Relaxed surfaces of As5O6S6 (R-3m)

Miller indices refer to the conventional cell with roughly a = 7.5 Å, c = 51.7 Å. A slab's termination, or an adsorbate's site, needn't be the most stable one. Unless it was free, the lattice is the bulk crystal's, which may come from another functional.

A (02-21) slab (40 As, 48 O and 48 S atoms), relaxed in r2SCAN+rVV10 with the first 76 atoms held:
136
Lattice="7.5617 0 0 -3.7808 35.4017 0 0 0 29.8211" pbc="T T F"
As 0 18.57 11.379
As 3.781 18.796 11.71
S 2.159 4.768 11.775
S 5.403 4.768 11.775
O 0 1.575 11.896
O 3.781 17.006 11.898
O -1.354 15.376 11.965
O 1.354 15.376 11.965
O 2.426 19.218 12.822
O 5.135 19.218 12.822
O 0 17.589 12.889
O 3.781 33.019 12.891
S -1.622 29.826 13.012
S 1.622 29.826 13.012
As 0 15.798 13.077
As 3.781 16.024 13.408
S 0 12.096 13.476
S 2.152 3.782 13.594
S 5.409 3.782 13.594
As -2.165 33.47 13.551
As 2.165 33.47 13.551
O -2.423 35.232 13.81
O 2.423 35.232 13.81
S 0 21.455 14.047
As 3.781 25.003 13.963
S 0 30.638 14.008
As 3.781 27.09 14.092
O 2.423 16.861 14.245
O 5.138 16.861 14.245
S 1.628 12.909 14.461
S 5.933 12.909 14.461
As 2.165 18.623 14.504
As 5.397 18.623 14.504
As 0 0.668 14.647
S 3.781 4.595 14.579
As 3.781 0.893 14.978
S -1.622 22.267 15.043
S 1.622 22.267 15.043
O 3.781 19.074 15.164
O -2.426 32.875 15.233
O 2.426 32.875 15.233
O 0 34.505 15.167
O 2.426 1.316 16.09
O 5.135 1.316 16.09
O 3.781 15.117 16.159
O 3.781 35.088 16.157
S 1.622 11.923 16.28
S 5.94 11.923 16.28
As 3.781 33.297 16.345
S 3.781 29.595 16.744
As 0 33.523 16.676
As 2.165 15.567 16.819
As 5.397 15.567 16.819
S -1.628 21.281 16.862
S 1.628 21.281 16.862
O 2.423 17.33 17.078
O 5.138 17.33 17.078
As 3.781 7.1 17.231
S 0 3.552 17.315
S 0 12.735 17.276
As 3.781 9.188 17.36
O -1.358 34.36 17.513
O 1.358 34.36 17.513
S -2.152 30.408 17.729
S 2.152 30.408 17.729
As 2.165 0.721 17.772
As 5.397 0.721 17.772
S 0 22.094 17.847
As 3.781 18.167 17.915
As 0 18.392 18.246
S 1.622 4.365 18.311
S 5.94 4.365 18.311
O 3.781 1.171 18.432
O 0 16.602 18.435
O 2.426 14.972 18.501
O 5.135 14.972 18.501
S 4.442 11.748 7.934
S 2.869 13.046 8.226
As 0 1.422 8.463
O 3.781 35.037 8.541
S 5.844 12.384 9.312
S 4.519 24.767 9.413
O 1.372 1.773 9.558
O 6.19 1.773 9.558
O -0.003 15.563 9.608
S 2.064 12.427 10.025
As 3.781 34.021 10.017
S 0 29.962 10.222
As -1.609 15.982 10.285
As 1.6 15.984 10.282
S 2.7 24.64 10.372
O -1.348 17.747 10.52
O 1.349 17.747 10.518
S 2.379 22.602 10.511
S 3.781 3.953 10.789
S -1.684 24.179 10.855
O -2.409 34.786 10.88
O 2.41 34.786 10.88
S -2.003 22.144 10.985
S 5.035 11.737 11.098
As 1.611 1.133 11.218
As 5.95 1.133 11.218
S -1.616 30.803 11.192
S 1.616 30.803 11.192
S 3.478 13.059 11.396
S 3.74 22.033 11.955
As -0.749 7.994 14.868
As 0.78 6.704 15.502
O 3.781 17.177 19.425
O -1.353 18.818 19.359
O 1.353 18.818 19.359
O 0.002 32.634 19.447
S -2.175 29.41 19.545
S 2.136 29.413 19.54
As 3.781 15.387 19.609
As 0 15.658 19.974
S 1.615 3.378 20.127
S 5.945 3.381 20.128
As -1.607 33.07 20.128
As 1.617 33.074 20.113
O 1.378 34.825 20.443
S 3.771 30.22 20.535
O -1.368 34.821 20.455
O -1.35 16.483 20.827
O 1.35 16.483 20.827
As -1.602 18.246 21.043
As 1.602 18.246 21.043
S 0.001 4.217 21.1
As 3.788 0.189 21.308
O 0 18.673 21.716
O -1.36 32.437 21.79
O 1.385 32.444 21.778
As 0.177 29.062 22.614
O 0.014 34.582 22.789
As 0.017 32.795 22.878
As 2.031 28.401 23.32

A (0001) slab (20 As, 24 O and 24 S atoms), relaxed in r2SCAN+rVV10:
68
Lattice="7.5617 0 0 0 13.0972 0 0 0 33.6386" pbc="T T F"
As 0 12.044 8.342
As 0 0.952 8.934
S 3.781 3.987 11.646
S 2.158 1.18 11.716
S 5.403 1.18 11.716
S 1.62 7.848 11.665
S 5.941 7.848 11.665
S 0 10.659 11.707
S 2.155 3.078 12.543
S 5.407 3.078 12.543
S 0 6.896 12.527
S 3.781 0.253 12.609
S 1.629 9.71 12.564
S 5.933 9.71 12.564
O 0 1.557 14.883
O 2.427 5.773 14.859
O 5.135 5.773 14.859
O 3.781 8.12 14.867
O 1.355 12.31 14.891
O 6.207 12.31 14.891
As 3.781 4.688 15.346
As 1.616 0.929 15.376
As 5.946 0.929 15.376
As 2.165 7.487 15.354
As 5.397 7.487 15.354
As 0 11.227 15.383
As 0 4.364 15.598
As 3.781 10.917 15.625
O 1.357 3.582 16.487
O 6.204 3.582 16.487
O 0 5.933 16.481
O 2.423 10.13 16.51
O 5.139 10.13 16.51
O 3.781 12.482 16.516
O 3.781 4.981 17.122
O 2.423 7.332 17.129
O 5.139 7.332 17.129
O 1.357 0.784 17.152
O 6.204 0.784 17.152
O 0 11.53 17.157
As 0 0.002 18.04
As 3.781 6.546 18.013
As 1.616 3.437 18.263
As 5.946 3.437 18.263
As 0 6.236 18.256
As 2.165 9.976 18.285
As 5.397 9.976 18.285
As 3.781 12.775 18.293
O 1.355 5.153 18.748
O 6.207 5.153 18.748
O 0 2.809 18.756
O 3.781 9.343 18.771
O 2.427 11.69 18.78
O 5.135 11.69 18.78
S 3.781 4.113 21.029
S 2.155 1.288 21.096
S 5.407 1.288 21.096
S 1.629 7.753 21.074
S 5.933 7.753 21.074
S 0 10.567 21.111
S 2.158 3.186 21.922
S 5.403 3.186 21.922
S 0 6.804 21.931
S 3.781 0.379 21.993
S 1.62 9.615 21.974
S 5.941 9.615 21.974
As 0 3.413 24.704
As 0 5.419 25.297

A (10-14) slab (40 As, 48 O and 48 S atoms), relaxed in r2SCAN+rVV10 with the first 56 atoms held:
136
Lattice="15.1233 0 0 0 19.707 0 0 0 26.5481" pbc="T T F"
O 2.426 13.475 10.923
O 5.135 13.475 10.923
O 9.988 13.475 10.923
O 12.697 13.475 10.923
S 0 10.925 10.973
S 7.562 10.925 10.973
As 1.616 17.555 11.509
As 5.946 17.555 11.509
As 9.178 17.555 11.509
As 13.507 17.555 11.509
As 3.781 14.395 11.677
As 11.343 14.395 11.677
As 0 14.755 11.853
As 7.562 14.755 11.853
O 0 18.274 11.858
O 7.562 18.274 11.858
S 2.152 1.327 12.233
S 5.409 1.327 12.233
S 9.714 1.327 12.233
S 12.971 1.327 12.233
O 1.358 15.898 12.162
O 6.204 15.898 12.162
O 8.919 15.898 12.162
O 13.766 15.898 12.162
S 3.781 2.522 12.683
S 11.343 2.522 12.683
As 3.781 7.89 12.811
As 11.343 7.89 12.811
As 3.781 6.015 13.737
As 11.343 6.015 13.737
S 3.781 11.382 13.865
S 11.343 11.382 13.865
S 2.152 12.577 14.315
S 5.409 12.577 14.315
S 9.714 12.577 14.315
S 12.971 12.577 14.315
O 1.358 17.714 14.386
O 6.204 17.714 14.386
O 8.919 17.714 14.386
O 13.766 17.714 14.386
O 0 15.337 14.69
O 7.562 15.337 14.69
As 0 18.856 14.696
As 7.562 18.856 14.696
As 3.781 19.217 14.871
As 11.343 19.217 14.871
As 1.616 16.056 15.039
As 5.946 16.056 15.039
As 9.178 16.056 15.039
As 13.507 16.056 15.039
O 2.426 0.429 15.626
O 5.135 0.429 15.626
O 9.988 0.429 15.626
O 12.697 0.429 15.626
S 0 2.979 15.575
S 7.562 2.979 15.575
As 0 1.881 6.57
As 0 19.693 7.451
S 0 8.25 8.239
S 7.562 8.258 8.231
O 2.431 14.756 8.47
O 5.129 14.757 8.47
O 9.994 14.757 8.47
O 12.692 14.756 8.47
S 1.617 9.492 8.557
S 5.945 9.499 8.553
S 9.178 9.499 8.553
S 13.507 9.492 8.557
O 3.781 12.408 8.81
O 11.342 12.408 8.81
As 3.78 15.897 8.796
As 11.343 15.897 8.796
As 0 16.315 9
As 7.562 16.319 9.002
As 2.177 13.124 9.173
As 5.385 13.125 9.173
As 9.738 13.125 9.173
As 12.947 13.124 9.173
S 3.769 0.097 9.704
S 11.354 0.097 9.704
O 1.357 17.225 9.759
O 6.205 17.227 9.759
O 8.918 17.227 9.759
O 13.767 17.225 9.759
O 0 14.855 10.05
O 7.562 14.856 10.05
S 2.141 1.291 10.166
S 5.389 1.29 10.164
S 9.734 1.29 10.164
S 12.982 1.291 10.166
S 1.629 9.707 10.613
S 5.933 9.709 10.61
S 9.191 9.709 10.61
S 13.494 9.707 10.613
O 3.781 15.837 10.593
O 11.343 15.837 10.593
S 1.629 4.197 15.935
S 5.933 4.196 15.939
S 9.191 4.196 15.939
S 13.494 4.197 15.935
O 3.781 17.774 15.955
O 11.343 17.774 15.955
S 2.141 12.613 16.382
S 5.389 12.614 16.384
S 9.734 12.614 16.384
S 12.982 12.613 16.382
O 0 18.756 16.498
O 7.562 18.755 16.498
S 3.769 13.807 16.844
S 11.354 13.807 16.844
O 1.357 16.387 16.789
O 6.205 16.384 16.789
O 8.918 16.384 16.789
O 13.767 16.387 16.789
As 2.177 0.78 17.375
As 5.385 0.779 17.376
As 9.738 0.779 17.376
As 12.947 0.78 17.375
As 0 17.296 17.548
As 7.562 17.292 17.546
O 3.781 1.496 17.738
O 11.342 1.496 17.738
As 3.78 17.715 17.752
As 11.343 17.715 17.752
S 1.617 4.412 17.991
S 5.945 4.405 17.995
S 9.178 4.405 17.995
S 13.507 4.412 17.991
O 2.431 18.855 18.078
O 5.129 18.854 18.078
O 9.994 18.854 18.078
O 12.692 18.855 18.078
S 7.562 5.646 18.317
S 0 5.654 18.31
As 0 13.918 19.097
As 0 12.023 19.978
